Relaxed surfaces of Zr5SbSi2O (Cmcm)

Miller indices refer to the conventional cell with roughly a = 13.9 Å, b = 8.1 Å, c = 5.6 Å. A slab's termination, or an adsorbate's site, needn't be the most stable one. Unless it was free, the lattice is the bulk crystal's, which may come from another functional.

A (312) slab (10 O, 10 Sb, 20 Si and 50 Zr atoms), relaxed in r2SCAN:
90
Lattice="9.863 0 0 -0.023 13.9933 0 0 0 25.6499" pbc="T T F"
Sb 7.484 4.246 7.621
Si 8.329 0.066 7.764
Sb 1.924 9.859 7.778
Zr 3.363 12.484 7.922
Zr 3.301 1.736 7.982
Zr 9.718 2.319 8.027
Zr 4.835 9.315 8.086
Si 7.528 9.896 8.071
Zr 9.542 11.721 8.091
O 4.793 0.095 8.24
Zr 4.624 4.69 8.205
Si 1.961 4.21 8.297
Zr 7.533 7.123 8.431
Zr 2.168 6.978 8.536
O 9.718 7.083 8.55
Si 1.322 13.99 8.813
Zr 6.371 1.659 8.856
Zr 6.504 12.403 8.883
Si 4.854 7.038 9.591
Zr 9.773 5.38 9.877
Zr 9.744 8.771 9.958
Si 4.354 2.856 10.325
Sb 4.301 11.158 10.289
Zr 1.577 2.28 10.414
Zr 1.425 11.68 10.448
Zr 6.379 4.797 10.489
Zr 6.461 9.221 10.508
O 6.347 0.032 10.589
Zr 4.044 0.084 10.578
Sb 8.541 2.794 10.647
O 1.548 6.998 10.601
Zr 8.946 13.922 10.564
Si 8.516 11.2 10.665
Zr 3.238 5.327 11.12
Zr 3.104 8.585 11.217
Si 7.955 7.009 11.297
Si 1.625 0.006 12.036
Zr 6.501 12.412 12.23
Zr 6.401 1.713 12.283
Sb 0.994 4.201 12.539
Si 1.008 9.823 12.583
O 8.075 0.013 12.825
Zr 3.211 2.266 12.787
O 3.132 7.01 12.825
Zr 0.671 7.081 12.775
Zr 8.146 9.352 12.794
Zr 7.98 4.668 12.856
Zr 5.593 6.939 12.875
Zr 3.053 11.754 12.863
Si 5.255 4.197 13.067
Sb 5.27 9.819 13.111
Zr 9.625 1.607 13.42
Zr 9.725 12.307 13.367
Si 4.661 0.021 13.614
Zr 3.159 5.435 14.433
Si 8.171 7.011 14.353
Zr 3.026 8.693 14.53
Si 7.61 2.819 14.985
O 4.715 7.022 15.049
Sb 7.585 11.226 15.003
Zr 7.18 0.098 15.086
Zr 9.665 4.799 15.142
Zr 2.219 13.936 15.072
O 9.779 13.988 15.06
Zr 4.838 2.34 15.202
Zr 9.747 9.223 15.161
Zr 4.686 11.74 15.236
Si 1.909 11.164 15.325
Sb 1.962 2.861 15.361
Zr 6.382 5.249 15.691
Zr 6.353 8.64 15.773
Si 1.409 6.982 16.059
Si 4.942 0.03 16.837
Zr 9.622 1.617 16.767
Zr 9.755 12.361 16.794
O 6.408 6.937 17.1
Zr 4.096 7.042 17.114
Zr 8.593 6.897 17.219
Zr 1.64 9.33 17.445
Si 4.302 9.81 17.353
O 1.471 13.925 17.41
Zr 6.584 2.299 17.559
Si 8.598 4.124 17.579
Zr 1.429 4.704 17.564
Zr 6.408 11.701 17.623
Zr 2.9 1.536 17.728
Zr 2.963 12.284 17.667
Sb 4.339 4.161 17.872
Si 7.798 13.954 17.886
Sb 8.642 9.774 18.028

A (110) slab (4 O, 4 Sb, 8 Si and 20 Zr atoms), relaxed in r2SCAN:
36
Lattice="5.6441 0 0 0 8.0884 0 0 0 27.6174" pbc="T T F"
Sb 1.411 5.624 7.296
Si 4.233 2.413 7.596
Zr 2.836 0.06 8.069
Zr 5.63 0.06 8.069
Zr 1.411 2.974 8.618
Zr 4.233 4.985 8.71
Si 1.411 0.812 10.307
Zr 4.233 2.066 10.293
O 0.002 4.075 10.3
O 2.821 4.075 10.3
Zr 1.411 6.03 10.333
Si 4.233 7.28 10.275
Zr 1.411 3.153 11.884
Zr 4.233 5.112 11.998
Zr 2.824 8 12.58
Zr 5.642 8 12.58
Sb 4.233 2.447 13.128
Si 1.411 5.664 13.105
Sb 1.411 1.64 14.489
Si 4.233 6.511 14.512
Zr 0.002 4.174 15.038
Zr 2.82 4.174 15.038
Zr 1.411 7.063 15.62
Zr 4.233 0.933 15.734
O 2.824 0.011 17.318
O 5.643 0.011 17.318
Zr 1.411 2.021 17.325
Si 4.233 3.274 17.311
Si 1.411 4.895 17.343
Zr 4.233 6.145 17.284
Zr 1.411 7.189 18.907
Zr 4.233 1.112 18.999
Zr 0.014 4.026 19.549
Zr 2.808 4.026 19.549
Si 1.411 1.673 20.022
Sb 4.233 6.551 20.322

A (100) slab (4 O, 4 Sb, 8 Si and 20 Zr atoms), relaxed in r2SCAN with the first 14 atoms held:
36
Lattice="5.6441 0 0 0 8.0744 0 0 0 27.267" pbc="T T F"
Zr 4.233 3.111 11.008
Zr 1.411 4.963 11.008
Sb 4.233 0.813 12.758
Zr 1.411 2.205 12.758
O 0 4.037 12.758
O 2.822 4.037 12.758
Zr 4.233 5.87 12.758
Sb 1.411 7.262 12.758
Zr 4.233 3.111 14.509
Zr 1.411 4.963 14.509
Zr 0 0 15.206
Zr 2.822 0 15.206
Si 1.411 2.406 15.556
Si 4.233 5.669 15.556
Zr 1.411 1.071 7.645
Zr 4.233 7.003 7.645
Zr 0 4.037 8.255
Zr 2.822 4.037 8.255
Si 4.233 1.588 8.367
Si 1.411 6.486 8.367
Si 1.411 2.429 10.009
Si 4.233 5.645 10.009
Zr 0 0 10.286
Zr 2.822 0 10.286
Si 4.233 1.65 16.935
Si 1.411 6.425 16.935
Zr 0 4.037 17.399
Zr 2.822 4.037 17.399
Zr 1.411 0.975 18.041
Zr 4.233 7.099 18.041
O 0 0 19.481
O 2.822 0 19.481
Zr 4.233 1.694 19.553
Zr 1.411 6.38 19.553
Sb 1.411 3.281 20.007
Sb 4.233 4.793 20.007

A (011) slab (10 O, 10 Sb, 20 Si and 50 Zr atoms), relaxed in r2SCAN:
90
Lattice="9.8515 0 0 0 14.0177 0 0 0 25.6339" pbc="T T F"
Sb 6.634 0 7.316
Zr 1.852 1.722 7.963
Si 5.873 4.257 7.953
Si 5.873 9.761 7.953
Zr 1.852 12.296 7.963
Zr 7.929 2.571 8.14
Zr 3.126 4.473 8.123
Zr 3.126 9.545 8.123
Zr 7.929 11.446 8.14
O 3.202 0 8.275
Si 0.42 4.194 8.328
Zr 6.072 7.009 8.277
Si 0.42 9.824 8.328
Sb 9.483 0 8.529
Zr 0.479 7.009 8.509
O 8.152 7.009 8.52
Zr 4.841 1.737 8.917
Zr 4.841 12.281 8.917
Sb 3.308 7.009 9.473
Zr 8.183 5.198 9.875
Zr 8.183 8.82 9.875
Si 2.733 2.804 10.344
Si 2.733 11.214 10.344
Zr 9.766 2.391 10.426
Zr 9.766 11.626 10.426
Zr 2.543 0 10.483
O 4.843 0 10.533
Zr 7.186 0 10.549
Zr 4.806 4.591 10.513
Zr 4.806 9.427 10.513
O 0.041 7.009 10.578
Si 6.977 2.776 10.721
Si 6.977 11.242 10.721
Zr 1.555 5.263 11.169
Sb 6.307 7.009 11.225
Zr 1.555 8.755 11.169
Sb 0.04 0 12.044
Zr 4.915 1.747 12.227
Zr 4.915 12.271 12.227
Si 9.248 4.197 12.553
Si 9.248 9.82 12.553
Zr 9.078 7.009 12.697
O 6.467 0 12.817
Zr 1.541 2.432 12.817
Zr 6.467 4.547 12.817
O 1.541 7.009 12.817
Zr 6.467 9.471 12.817
Zr 1.541 11.586 12.817
Zr 3.856 7.009 12.937
Si 3.686 4.197 13.081
Si 3.686 9.82 13.081
Zr 8.02 1.747 13.407
Zr 8.02 12.271 13.407
Sb 3.043 0 13.59
Sb 6.628 7.009 14.409
Zr 1.528 5.263 14.465
Zr 1.528 8.755 14.465
Si 5.957 2.776 14.913
Si 5.957 11.242 14.913
Zr 5.749 0 15.085
O 8.091 0 15.101
Zr 8.128 4.591 15.121
O 3.042 7.009 15.056
Zr 8.128 9.427 15.121
Zr 0.54 0 15.151
Zr 3.168 2.391 15.207
Zr 3.168 11.626 15.207
Si 0.35 2.804 15.29
Si 0.35 11.214 15.29
Zr 4.752 5.198 15.758
Zr 4.752 8.82 15.758
Sb 9.626 7.009 16.161
Zr 8.094 1.737 16.717
Zr 8.094 12.281 16.717
Sb 3.452 0 17.105
Zr 2.604 7.009 17.125
O 4.782 7.009 17.114
Si 2.663 4.194 17.306
Si 2.663 9.824 17.306
O 9.733 0 17.359
Zr 6.862 7.009 17.356
Zr 5.006 2.571 17.494
Zr 9.808 4.473 17.511
Zr 9.808 9.545 17.511
Zr 5.006 11.446 17.494
Zr 1.231 1.722 17.671
Si 7.062 4.257 17.68
Si 7.062 9.761 17.68
Zr 1.231 12.296 17.671
Sb 6.301 0 18.318

A (111) slab (12 O, 12 Sb, 24 Si and 60 Zr atoms), relaxed in r2SCAN:
108
Lattice="9.8515 0 0 -3.2336 14.7613 0 0 0 28.2706" pbc="T T F"
Zr 1.77 0.279 7.835
Zr 5.097 7.731 7.846
Sb 6.126 13.12 7.838
Sb 2.962 5.722 7.913
O 0.037 13.682 7.883
Zr 8.023 0.907 8.309
Zr 1.544 8.286 8.292
Si 5.923 2.552 8.699
Si -0.562 9.9 8.741
Zr 6.491 10.303 8.841
Zr 3.138 2.896 8.863
Zr 8.134 7.367 8.896
Zr 1.586 14.738 8.886
Si 0.417 2.448 9.044
Si 3.791 9.805 9.108
Zr -0.633 12.577 9.596
Zr 5.847 5.226 9.676
Zr 0.615 5.213 9.871
O 8.112 5.328 9.86
Zr 3.92 12.587 9.888
O 1.648 12.675 9.917
Zr 9.743 0.072 10.444
Si 5.955 7.975 10.392
Si 2.662 0.605 10.461
Zr 3.172 7.462 10.475
Zr 8.161 3.066 10.671
Zr 1.653 10.436 10.693
Si 6.995 0.439 10.827
Si 0.422 7.839 10.773
Zr 4.8 2.16 11.22
Sb 3.345 4.679 11.215
Zr -1.771 9.52 11.225
Sb 6.674 12.062 11.192
O -0.039 4.517 11.937
Zr 8.217 6.353 11.925
Zr 1.682 13.737 11.944
Zr 1.454 2.622 11.983
Zr 4.792 9.996 12.011
O 3.293 11.886 11.976
Sb 6.323 4.259 12.595
Sb -0.22 11.634 12.576
Zr 4.839 6.802 12.681
Zr -1.727 14.166 12.704
Si 9.226 1.177 13.005
Si 2.707 8.549 13.043
Zr 1.51 5.956 13.074
Zr 4.832 13.336 13.077
Zr 6.474 1.445 13.377
Zr -0.051 8.822 13.358
Si 3.664 1.025 13.483
Si 7 8.395 13.511
Zr -0.768 3.782 14.043
Zr 2.557 11.167 14.046
O 1.525 3.758 14.132
O 4.867 11.136 14.138
Zr 3.835 3.727 14.225
Zr 7.16 11.111 14.228
Si -0.608 6.498 14.759
Si 2.728 13.869 14.787
Zr 6.443 6.071 14.913
Zr -0.082 13.448 14.894
Zr 1.56 1.557 15.194
Si 3.684 6.344 15.227
Zr 4.882 8.938 15.197
Si -2.834 13.717 15.266
Zr 8.119 0.727 15.567
Zr 1.553 8.092 15.589
Sb 6.612 3.259 15.695
Sb 0.069 10.635 15.675
Zr 4.71 1.157 16.327
O 3.099 3.008 16.294
Zr 1.599 4.898 16.259
Zr -1.825 8.54 16.345
O 6.431 10.376 16.333
Zr 4.938 12.271 16.287
Zr 8.163 5.373 17.046
Sb -0.282 2.832 17.079
Sb 3.047 10.215 17.055
Zr 1.592 12.733 17.051
Si -0.603 14.455 17.444
Si 5.97 7.054 17.497
Zr 4.739 4.458 17.578
Zr -1.77 11.827 17.599
Zr 9.734 0.06 17.827
Zr 3.22 7.431 17.796
Si 3.73 14.288 17.81
Si 0.437 6.919 17.878
O 4.744 2.218 18.354
Zr 2.472 2.307 18.383
O -1.72 9.565 18.41
Zr 5.777 9.681 18.4
Zr 0.545 9.667 18.594
Zr 7.025 2.316 18.675
Si 2.601 5.088 19.163
Si 5.975 12.446 19.226
Zr 4.806 0.155 19.385
Zr -0.099 4.59 19.43
Zr 8.11 7.526 19.375
Zr 3.254 11.997 19.408
Si 6.954 4.993 19.53
Si 0.469 12.341 19.571
Zr 4.848 6.607 19.978
Zr -1.631 13.986 19.962
O 6.354 1.211 20.388
Sb 0.266 1.773 20.432
Zr 1.294 7.163 20.425
Sb 3.43 9.171 20.358
Zr 4.622 14.614 20.436

A (311) slab (8 O, 8 Sb, 16 Si and 40 Zr atoms), relaxed in r2SCAN with the first 25 atoms held:
72
Lattice="9.8515 0 0 0.0753 9.8627 0 0 0 28.0715" pbc="T T F"
Zr 7.312 4.807 12.355
O 5.001 4.882 12.431
Zr 4.951 7.313 12.398
Zr 8.31 8.248 12.353
Zr 1.692 1.515 12.509
Zr 5.051 2.451 12.464
Zr 2.691 4.957 12.507
Zr 1.817 8.194 13.288
Si 3.838 0.106 13.592
Sb 9.784 6.023 13.584
Si 9.398 0.418 13.908
Zr 6.618 0.013 13.997
O 3.384 6.509 14.075
Si 7.147 2.738 14.242
Zr 0.075 3.143 14.153
Si 2.855 3.05 14.557
Sb 6.836 6.995 14.566
Zr 4.951 4.825 14.862
Zr 5.001 1.64 15.64
Zr 4.078 8.062 15.643
Zr 1.643 0.705 15.686
O 1.767 8.137 15.719
Zr 8.31 4.77 15.797
Zr 1.817 5.706 15.751
Zr 9.308 8.212 15.794
Zr 6.535 6.033 7.639
Sb 3.569 0.523 7.826
O 0.085 9.728 7.932
Si 3.724 6.275 7.974
Si 9.15 6.359 8.163
Zr 1.571 8.285 8.41
Zr 1.657 4.917 8.865
Zr 0.588 1.461 9.128
Zr 5.149 8.187 9.141
O 8.149 1.668 9.237
Zr 8.344 9.087 9.161
Zr 5.929 1.632 9.344
Zr 8.1 4.042 9.295
Sb 3.177 2.735 10.099
Zr 5.042 4.958 10.095
Si 7.242 6.645 10.209
Si 2.989 6.909 10.421
Zr 0.188 6.651 10.738
Zr 3.355 9.711 10.825
O 6.595 3.215 10.877
Si 0.573 9.381 11.014
Sb 0.275 3.749 11.251
Si 6.145 9.656 11.287
Zr 8.196 1.568 11.591
Zr 8.358 1.587 16.566
Si 0.627 3.362 16.866
Sb 6.506 9.271 16.893
Si 6.192 3.651 17.21
Zr 3.399 3.293 17.315
O 0.162 9.81 17.288
Zr 6.601 6.392 17.404
Si 3.791 6.1 17.693
Si 9.41 6.349 17.928
Sb 3.519 0.396 18.028
Zr 1.73 8.045 18.055
Zr 0.782 1.511 18.814
Zr 8.344 3.908 18.922
Zr 8.523 8.945 18.871
Zr 6.104 1.629 18.96
O 8.354 1.556 18.952
Zr 1.649 4.796 19.029
Zr 5.144 8.089 19.279
Zr 5.179 4.796 19.691
Si 7.471 6.557 20.001
Si 3.067 6.734 20.149
Sb 3.283 2.618 20.312
Zr 0.241 6.943 20.512

A (512) slab (12 O, 12 Sb, 24 Si and 60 Zr atoms), relaxed in r2SCAN with the first 42 atoms held:
108
Lattice="9.863 0 0 -3.3803 16.7694 0 0 0 26.9758" pbc="T T F"
Sb 6.972 1.624 11.362
Zr -2.663 13.559 11.538
O 6.46 5.101 11.557
Zr 2.339 13.413 11.576
O 4.77 13.486 11.557
Sb 5.947 8.578 11.751
Zr 4.787 3.398 12.018
Si 2.996 5.5 12.128
Si 0.339 8.852 12.136
Zr 4.827 15.737 12.084
Zr 3.068 8.305 12.277
Zr 1.378 16.69 12.277
Zr 1.603 3.173 12.768
Zr -0.087 11.557 12.768
Si 2.642 11.011 12.909
Si -0.015 14.363 12.916
Zr 8.017 4.125 12.961
Zr -1.806 16.465 13.026
Sb 6.897 11.285 13.294
Zr 5.644 6.303 13.507
Zr 0.642 6.45 13.469
O 8.075 6.377 13.488
O 6.384 14.761 13.488
Sb 9.252 1.469 13.682
Zr 4.712 13.058 13.95
Zr -1.731 8.628 14.015
Si 3.645 1.742 14.067
Si 2.921 15.16 14.059
Zr 6.373 1.196 14.208
Zr 4.683 9.581 14.208
Zr 3.218 4.448 14.699
Zr 1.528 12.833 14.699
Si 5.947 3.902 14.84
Si 3.29 7.254 14.848
Zr -1.921 13.785 14.892
Zr 1.499 9.356 14.957
Sb 0.339 4.175 15.225
O -0.173 7.652 15.419
O -1.864 16.037 15.419
Zr 5.569 15.964 15.438
Zr 0.567 16.11 15.4
Sb -0.686 11.129 15.613
Sb 0.249 15.885 7.295
Zr -0.739 11.045 8.025
Zr -0.422 5.82 8.342
Zr 1.678 0.949 8.437
Si -0.135 3.076 8.439
Si 6.887 6.212 8.409
Zr 1.449 13.277 8.44
Zr -1.866 14.037 8.358
Zr 8.285 0.668 8.789
Zr 6.632 8.81 8.848
Si -0.457 8.544 9.038
Si 6.623 11.772 8.991
Sb 3.673 8.703 9.218
Zr 4.733 1.616 9.251
Zr 4.866 13.851 9.42
Sb 2.664 15.737 9.623
Zr 2.456 3.831 9.722
Zr 7.306 3.935 9.709
O 3.041 12.304 9.733
O 4.716 3.767 9.759
Si -3.063 15.874 10.056
Zr 4.881 6.081 10.198
Zr 1.557 10.546 10.157
Zr 1.507 7.002 10.262
Si -0.329 12.634 10.254
Zr -0.253 15.444 10.313
Zr -1.708 10.248 10.846
Zr -0.011 1.818 10.877
Si 0.026 4.678 10.881
Si 2.74 1.382 11.018
Zr 4.694 11.179 10.966
Zr 8.162 6.835 11.085
Zr 7.991 5.925 15.871
Si 3.539 11.381 15.914
Zr 1.62 1.587 16.003
Si 6.259 8.088 16.082
Zr 6.275 10.95 16.12
Zr 7.995 2.47 16.152
Si 6.601 0.08 16.68
Zr 4.804 5.751 16.706
Zr 3.183 14.037 16.684
Zr 1.396 6.69 16.775
Zr 4.74 2.234 16.889
Si 6.009 13.656 16.949
O 3.191 0.443 17.202
O 1.475 8.939 17.178
Zr -0.998 8.827 17.27
Zr 3.839 8.959 17.336
Sb 0.28 13.782 17.357
Zr -1.915 15.688 17.563
Sb 2.637 4.105 17.754
Zr 1.566 11.094 17.758
Si 6.825 4.281 17.911
Si 9.632 1.067 18.092
Zr -0.274 3.925 18.129
Zr -1.941 12.096 18.181
Si -0.651 6.516 18.525
Zr 4.856 15.556 18.539
Zr 1.432 16.31 18.548
Zr 6.672 7.017 18.629
Si 6.515 9.745 18.584
Zr 4.578 11.804 18.644
O 3.154 10.315 18.834
O 5.051 1.5 19.05
Zr 7.047 1.815 18.972
Sb 2.757 13.885 19.758

A (310) slab (6 O, 6 Sb, 12 Si and 30 Zr atoms), relaxed in r2SCAN:
54
Lattice="5.6441 0 0 0 13.9933 0 0 0 27.1326" pbc="T T F"
Zr 0.056 4.792 7.735
Zr 2.814 4.701 7.834
O 2.581 0.063 7.954
Si 4.221 6.977 8.442
Zr 1.472 1.687 8.634
Zr 1.452 12.486 8.597
Sb 4.291 11.14 8.881
Si 4.351 2.754 9.024
Zr 4.199 0.028 9.467
Zr 1.418 6.908 9.683
Sb 1.424 9.748 9.684
Si 1.355 4.225 10.049
Zr 4.201 5.201 10.516
Zr 4.249 8.609 10.665
Si 1.323 13.965 10.807
Zr 2.825 2.269 11.408
Zr 5.634 2.283 11.49
O 2.811 7.027 11.613
O 0.05 7.079 11.618
Zr 5.643 11.637 11.589
Zr 2.822 11.681 11.556
Si 4.254 13.962 12.301
Zr 1.413 5.45 12.534
Zr 1.425 8.727 12.565
Sb 4.243 4.219 13.176
Si 4.239 9.83 13.156
Zr 4.248 7.1 13.53
Zr 1.426 13.915 13.603
Sb 1.421 2.802 13.957
Si 1.417 11.185 13.977
Zr 4.235 1.571 14.598
Zr 4.248 12.287 14.568
Si 1.432 7.052 14.832
Zr 2.821 9.377 15.543
O 2.872 13.935 15.515
O 5.633 13.988 15.52
Zr 2.812 4.738 15.642
Zr 0 9.334 15.577
Zr 0.003 4.752 15.724
Si 4.145 7.049 16.325
Zr 1.427 12.405 16.468
Zr 1.379 1.82 16.616
Si 4.178 2.796 17.084
Zr 4.24 0.113 17.449
Sb 4.246 11.266 17.449
Zr 1.377 6.993 17.665
Si 1.529 4.267 18.109
Sb 1.469 9.875 18.252
Zr 4.294 5.334 18.499
Zr 4.274 8.528 18.536
Si 1.399 0.044 18.69
O 5.404 6.958 19.179
Zr 5.636 2.32 19.299
Zr 2.878 2.229 19.398

A (001) slab (8 O, 8 Sb, 16 Si and 40 Zr atoms), relaxed in r2SCAN:
72
Lattice="8.0744 0 0 0 14.0177 0 0 0 26.2882" pbc="T T F"
Zr 4.109 2.66 7.468
Zr 0.077 4.379 7.479
O 0.136 0.041 8.059
Sb 3.469 14.011 8.198
Sb 7.304 7.007 8.275
Si 6.461 2.842 8.87
Si 2.449 4.252 8.854
Zr 6.377 0.003 9.007
Zr 1.035 1.748 8.953
Si 2.44 9.776 9.018
Zr 5.029 5.285 9.149
Zr 2.198 7.002 9.099
Zr 4.967 8.722 9.143
Si 6.463 11.214 9.116
Zr 0.899 12.391 9.114
Zr 0 9.337 10.113
Zr 3.991 11.682 10.085
Zr 4.066 2.382 10.246
Zr 0.016 4.63 10.262
O 4.077 7.052 10.392
O 8.007 13.916 10.582
Si 1.64 2.776 11.645
Si 5.668 9.841 11.64
Si 1.631 11.172 11.633
Si 5.68 4.206 11.715
Zr 3.097 5.239 11.746
Sb 0.777 7.021 11.716
Sb 4.812 13.988 11.679
Zr 7.135 1.747 11.761
Zr 5.864 7.014 11.774
Zr 3.103 8.781 11.785
Zr 7.122 12.206 11.832
Zr 1.808 13.999 11.799
Zr 4.047 2.438 13.137
Zr 0.033 4.545 13.146
O 4.024 7.018 13.095
Zr 4.005 11.554 13.142
O 0.013 0.01 13.193
Zr 8.065 9.447 13.151
Zr 6.247 0.006 14.514
Zr 0.934 1.772 14.503
Zr 4.99 5.197 14.456
Zr 2.23 6.99 14.49
Zr 4.977 8.756 14.527
Zr 0.94 12.248 14.543
Sb 3.261 0.012 14.572
Si 6.444 2.832 14.648
Sb 7.3 6.979 14.609
Si 2.397 9.784 14.643
Si 6.432 11.215 14.573
Si 2.406 4.163 14.655
O 4.105 6.907 15.707
O 8.035 0.043 15.897
Zr 8.045 9.391 16.043
Zr 4.021 11.639 16.026
Zr 4.038 2.328 16.175
Zr 0.046 4.673 16.204
Zr 7.144 1.713 17.145
Zr 7.083 12.293 17.139
Si 5.648 4.206 17.172
Zr 3.138 5.383 17.174
Zr 1.84 14.011 17.19
Si 1.597 2.767 17.27
Zr 5.734 7.012 17.281
Zr 3.002 8.757 17.335
Si 5.651 9.851 17.418
Si 1.588 11.26 17.434
Sb 4.808 14.015 18.013
Sb 0.569 7.002 18.09
O 3.901 7.05 18.229
Zr 8.003 9.669 18.82
Zr 3.96 11.388 18.809

A (511) slab (10 O, 10 Sb, 20 Si and 50 Zr atoms), relaxed in r2SCAN with the first 31 atoms held:
90
Lattice="9.8515 0 0 -3.1583 13.523 0 0 0 27.5972" pbc="T T F"
Si 2.855 0.309 11.521
Si 6.164 3.019 11.511
Zr -3.083 13.46 11.706
Zr 5.126 5.886 12.024
Sb 0.008 9.623 12.242
Zr 1.767 4.989 12.295
O 3.46 10.214 12.6
Zr 8.31 1.915 12.904
Sb 6.911 10.805 12.958
Zr 4.951 1.019 13.176
Zr 0.151 6.967 13.494
Si 3.913 3.886 13.688
Si 7.222 6.596 13.679
Zr 4.153 12.101 13.743
Zr 1.817 2.09 13.825
Zr 5.027 8.771 13.772
O 1.843 12.192 13.799
Si -0.378 4.265 13.918
Si 2.931 6.975 13.909
Zr -0.468 12.283 13.854
Zr 6.693 3.894 14.103
Zr 1.892 9.842 14.421
Sb 9.784 0.056 14.639
Zr -1.466 8.945 14.693
O 3.384 0.647 14.997
Zr 5.076 5.872 15.302
Sb 6.836 1.238 15.356
Zr 1.718 4.975 15.573
Zr 6.768 10.924 15.892
Si 0.68 7.842 16.086
Si 3.988 10.552 16.077
Zr 5.534 10.494 7.897
Sb 3.436 2.912 7.99
Zr 7.976 6.511 8.731
Zr 3.269 12.337 8.708
Si 7.608 9.153 8.801
Si 3.221 9.639 9.004
Si 0.536 12.36 8.99
Zr 0.694 4.168 9.124
O 8.25 4.226 9.075
Zr 1.575 0.989 9.174
Zr 5.92 4.266 9.178
Zr 0.519 9.642 9.232
Si 6.027 12.788 9.156
Zr 5.228 7.769 9.324
Sb 3.236 5.697 9.612
Zr 8.256 2.008 9.675
Zr 5.004 1.091 9.807
Zr -1.608 11.409 10.323
O 6.681 6.142 10.414
Sb 0.365 6.899 10.421
Zr 4.971 10.696 10.879
Zr 3.384 3.031 11.067
Si 3.972 13.437 11.227
Si 0.578 2.644 11.28
Zr 8.287 4.799 11.421
O 5.169 8.238 11.48
Zr 7.45 8.151 11.47
Zr 2.763 8.35 11.5
Zr 1.868 11.692 11.474
Zr 4.084 2.52 16.094
O 1.679 2.619 16.115
Zr -0.607 2.715 16.128
Zr 1.806 12.71 16.132
Zr 8.404 6.064 16.177
Si 6.264 8.2 16.253
Si -0.316 10.971 16.381
Zr 3.475 7.841 16.542
Zr 1.867 0.206 16.714
Sb 6.466 3.972 17.178
O 0.17 4.699 17.18
Zr 5.276 12.974 17.262
Zr 1.822 9.801 17.757
Sb 3.609 5.188 18.015
Zr -1.47 8.876 17.993
Zr 1.63 3.101 18.276
Zr 6.342 1.235 18.368
Zr 0.905 6.594 18.4
Si -2.33 11.685 18.384
O -1.344 6.561 18.494
Zr 6.14 6.764 18.507
Zr 5.291 9.85 18.479
Si 3.639 1.222 18.583
Si 3.148 12.031 18.622
Si 9.114 1.69 18.776
Zr 8.708 4.328 18.853
Zr 0.414 12.05 18.898
O 6.767 8.55 19.322
Sb 3.258 7.976 19.619
Zr 1.339 0.382 19.721

A (311) slab (8 O, 8 Sb, 16 Si and 40 Zr atoms), relaxed in r2SCAN with the first 26 atoms held:
72
Lattice="9.8515 0 0 0.0753 9.8627 0 0 0 28.3169" pbc="T T F"
Zr 1.718 8.079 11.741
Zr 0.769 1.454 12.523
Zr 1.767 4.895 12.52
O 8.31 1.528 12.598
Zr 8.26 3.959 12.566
Zr 8.435 8.96 12.631
Zr 6 1.603 12.674
Zr 5.076 8.025 12.677
Zr 5.126 4.84 13.455
Sb 3.242 2.67 13.751
Si 7.222 6.615 13.76
Si 2.931 6.927 14.075
O 6.693 3.156 14.242
Zr 0.151 6.522 14.164
Zr 3.46 9.652 14.32
Si 0.68 9.247 14.409
Sb 0.293 3.642 14.733
Si 6.24 9.559 14.724
Zr 8.26 1.471 15.029
Zr 7.387 4.708 15.81
Zr 8.385 8.15 15.808
Zr 5.126 2.352 15.919
O 5.076 4.783 15.886
Zr 5.027 7.214 15.853
Zr 1.767 1.417 15.964
Zr 2.766 4.858 15.961
Zr 7.045 0.161 7.555
Si 9.582 0.261 7.585
Zr 9.79 2.843 7.638
Si 7.04 2.858 7.906
Sb 6.738 7.059 7.936
Si 2.582 3.171 8.344
Zr 4.859 4.877 8.65
Zr 4.927 1.645 9.12
Zr 8.357 4.864 9.255
Zr 4.018 8.066 9.346
Zr 1.593 0.695 9.387
Zr 1.73 5.763 9.405
Zr 9.294 8.187 9.43
O 1.814 8.026 9.478
Zr 8.377 1.598 10.183
Si 0.67 3.321 10.335
Sb 6.546 9.298 10.379
Si 6.259 3.615 10.689
Zr 3.454 3.274 10.928
Zr 6.696 6.401 10.978
O 0.124 9.75 10.973
Si 3.909 6 11.109
Sb 3.55 0.396 11.439
Si 9.458 6.29 11.431
Zr 1.896 8.084 16.714
Si 3.948 0.012 17.03
Sb 9.803 5.908 17.087
Si 9.515 0.261 17.28
O 3.476 6.472 17.391
Zr 9.86 2.995 17.533
Zr 6.814 9.829 17.513
Si 7.06 2.775 17.891
Zr 4.999 4.739 18.14
Si 2.75 3.051 18.194
Sb 6.877 6.948 18.268
Zr 4.145 8.074 18.974
Zr 1.715 0.532 19.08
Zr 4.889 1.633 19.094
Zr 1.959 5.619 19.057
O 1.951 7.961 19.105
Zr 9.494 8.169 19.172
Zr 8.35 4.682 19.37
Zr 8.611 1.341 19.901
Si 0.779 3.3 20.116
O 0.228 9.746 20.374
Sb 6.408 9.397 20.554

A (100) slab (4 O, 4 Sb, 8 Si and 20 Zr atoms), relaxed in r2SCAN:
36
Lattice="5.6441 0 0 0 8.0744 0 0 0 29.0177" pbc="T T F"
Sb 1.298 3.189 7.342
Zr 4.113 2.009 7.708
O 3.124 0.245 7.94
Zr 1.462 0.939 9.248
Zr 4.192 7.196 9.302
Zr 5.637 4.1 9.848
Zr 2.817 3.957 9.907
Si 1.396 6.447 10.273
Si 4.373 1.68 10.361
Si 1.31 2.416 11.67
Si 4.168 5.658 11.702
Zr 2.823 0.043 12.038
Zr 5.639 8.03 12.102
Zr 1.386 4.983 12.728
Zr 4.209 3.115 12.769
Sb 4.238 0.817 14.513
Zr 1.408 2.211 14.502
O 2.834 4.012 14.508
O 0.012 4.062 14.51
Zr 4.23 5.863 14.515
Sb 1.416 7.258 14.505
Zr 1.387 4.959 16.249
Zr 4.208 3.091 16.29
Zr 2.817 0.045 16.916
Zr 0.001 8.032 16.98
Si 1.346 2.417 17.316
Si 4.132 5.658 17.347
Si 4.218 1.628 18.745
Si 1.551 6.395 18.657
Zr 5.639 4.117 19.111
Zr 2.815 3.974 19.17
Zr 1.37 0.879 19.715
Zr 4.284 7.136 19.77
O 0.302 7.829 21.078
Zr 1.29 6.065 21.31
Sb 4.12 4.885 21.676
